Relaxed point defects in KGeBr3 (R3c)

Each is one defect in a periodic cell, named by the atoms that it adds and removes. Nearby atoms may have rearranged, and its site needn't be the most stable one. Unless it was free, the lattice is the bulk crystal's, which may come from another functional.

One interstitial H atom (Br30Ge10HK10, charge +1), relaxed in r2SCAN+rVV10:
51
Lattice="-7.6117 -4.3946 6.7398 0 13.1839 0 -11.4176 -2.1973 -6.7398" pbc="T T T"
Ge -11.48 10.698 -6.623
Br -10.01 9.031 -5.448
Br -9.756 3.687 -5.265
Br -10.342 -0.513 -4.6
K -11.495 6.36 -4.321
H -9.594 -1.292 -3.468
Ge -7.73 8.697 -3.25
Ge -15.245 -4.444 -3.103
Ge -11.34 2.199 -3.034
Br -8.544 -2.083 -2.063
Br -9.281 7.263 -1.854
Br -15.685 -2.261 -1.753
Br -17.025 1.572 -1.758
Br -11.985 4.292 -1.756
Br -4.385 4.393 -1.75
Br -16.79 7.203 -1.788
Br -13.127 8.142 -1.823
Br -5.709 8.286 -1.772
Br -12.931 0.675 -1.738
Br -9.192 1.805 -1.737
Br -5.206 0.696 -1.589
K -15.219 4.329 -1.099
K -7.581 4.563 -0.875
K -3.892 10.92 -0.865
K -11.644 -2.234 -0.849
Ge -15.259 -0.003 0.266
Ge -7.68 0.094 0.316
Ge -11.462 6.59 0.272
Ge -3.825 6.587 0.312
Br -2.147 -0.583 1.524
Br -2.19 5.062 1.513
Br -13.601 5.923 1.51
Br -6.17 -1.554 1.596
Br -9.811 -0.457 1.553
Br -14.78 2.188 1.615
Br -9.869 5.084 1.595
Br -11.005 8.726 1.635
Br -3.255 8.729 1.615
Br -13.623 -1.346 1.678
Br -7.061 2.177 1.728
Br -5.905 6.054 1.702
K -14.669 -4.287 2.4
K -3.778 2.224 2.439
K -11.556 2.279 2.397
K -7.695 8.832 2.418
Ge -7.662 4.403 3.615
Ge -11.349 -2.135 3.759
Br -9.332 2.993 4.903
Br -8.335 6.702 4.935
Br -9.179 -2.562 5.022
K -7.538 0.299 5.392

One interstitial H atom (Br30Ge10HK10, charge -1), loosely relaxed in r2SCAN+rVV10:
51
Lattice="-7.6117 -4.3946 6.7398 0 13.1839 0 -11.4176 -2.1973 -6.7398" pbc="T T T"
Ge -11.469 -2.251 -6.524
Br -10.878 -0.16 -5.173
Br -9.745 3.847 -5.179
Br -10.048 9.268 -5.181
K -7.705 0.163 -4.292
K -11.452 6.496 -4.143
Ge -15.149 -4.438 -3.098
Ge -11.433 2.282 -3.053
Ge -7.768 8.795 -3.093
Br -5.235 0.53 -2.011
Br -15.783 -2.281 -1.765
Br -8.339 -2.223 -1.834
Br -9.255 1.745 -1.811
Br -16.726 7.19 -1.786
Br -13.086 8.21 -1.773
Br -5.553 8.29 -1.805
Br -12.904 0.636 -1.73
Br -16.804 1.584 -1.721
Br -12.007 4.296 -1.68
Br -9.242 7.245 -1.681
Br -4.387 4.354 -1.61
K -15.263 4.359 -0.959
K -7.579 4.468 -0.989
K -3.798 10.939 -0.985
K -11.486 -2.201 -0.945
Ge -7.55 0.029 0.186
Ge -15.243 0.052 0.217
Ge -3.84 6.582 0.209
Ge -11.441 6.573 1.325
Br -6.063 -1.586 1.486
Br -2.228 -0.504 1.478
Br -9.667 -0.35 1.544
Br -6.753 2.105 1.455
Br -14.046 6.156 1.485
Br -10.575 -4.038 1.578
Br -13.618 -1.502 1.64
Br -14.693 2.165 1.565
Br -9.656 4.489 1.569
Br -2.257 5.075 1.575
Br -5.934 6.055 1.574
Br -3.184 8.768 1.564
K -3.694 2.255 2.534
K -7.471 8.817 2.471
K -11.573 2.083 2.593
H -11.428 6.572 2.921
Ge -11.324 -2.2 3.536
Ge -7.656 4.273 3.52
Br -8.277 6.45 4.758
Br -9.191 -2.718 4.912
Br -9.12 2.716 4.914
K -7.565 -0.024 5.859

One interstitial H atom (Br30Ge10HK10, atomic moments summing to 0.7 μB), loosely relaxed in r2SCAN+rVV10:
51
Lattice="-7.6117 -4.3946 6.7398 0 13.1839 0 -11.4176 -2.1973 -6.7398" pbc="T T T"
Ge -11.43 -2.23 -6.503
Br -9.738 3.827 -5.158
Br -9.905 9.338 -5.236
Br -10.894 -0.137 -5.148
K -7.73 0.161 -4.313
K -11.414 6.569 -4.246
Ge -11.441 2.305 -3.071
Ge -7.722 8.775 -3.077
Ge -15.14 -4.42 -3.046
Br -5.248 0.486 -1.986
Br -8.274 -2.24 -1.827
Br -16.927 1.596 -1.794
Br -9.282 1.73 -1.79
Br -11.995 4.375 -1.775
Br -13.048 8.221 -1.777
Br -5.489 8.282 -1.844
Br -15.75 -2.286 -1.737
Br -12.987 0.723 -1.736
Br -4.366 4.256 -1.702
Br -16.71 7.205 -1.716
Br -9.212 7.248 -1.736
K -11.492 -2.134 -1.097
K -15.226 4.318 -1.098
K -7.576 4.47 -1.092
K -3.807 10.934 -0.746
Ge -7.581 0.03 0.192
Ge -3.828 6.582 0.25
Ge -15.224 0.022 0.257
Br -6.909 2.167 1.44
Br -9.838 4.65 1.409
Br -13.832 6.144 1.417
Br -10.601 8.955 1.419
Br -9.716 -0.482 1.49
Br -5.972 6.049 1.536
Br -13.624 -1.492 1.596
Br -6.075 -1.501 1.586
Br -2.137 -0.553 1.584
Br -14.705 2.165 1.562
Br -2.284 5.031 1.577
Br -3.226 8.672 1.631
Ge -11.408 6.588 1.654
K -11.551 2.023 2.497
K -3.76 2.193 2.479
K -7.437 8.848 2.491
H -11.39 6.59 3.206
Ge -11.347 -2.2 3.602
Ge -7.632 4.313 3.579
Br -8.311 6.477 4.806
Br -9.225 -2.743 4.916
Br -9.155 2.736 4.881
K -7.572 -0.018 5.841
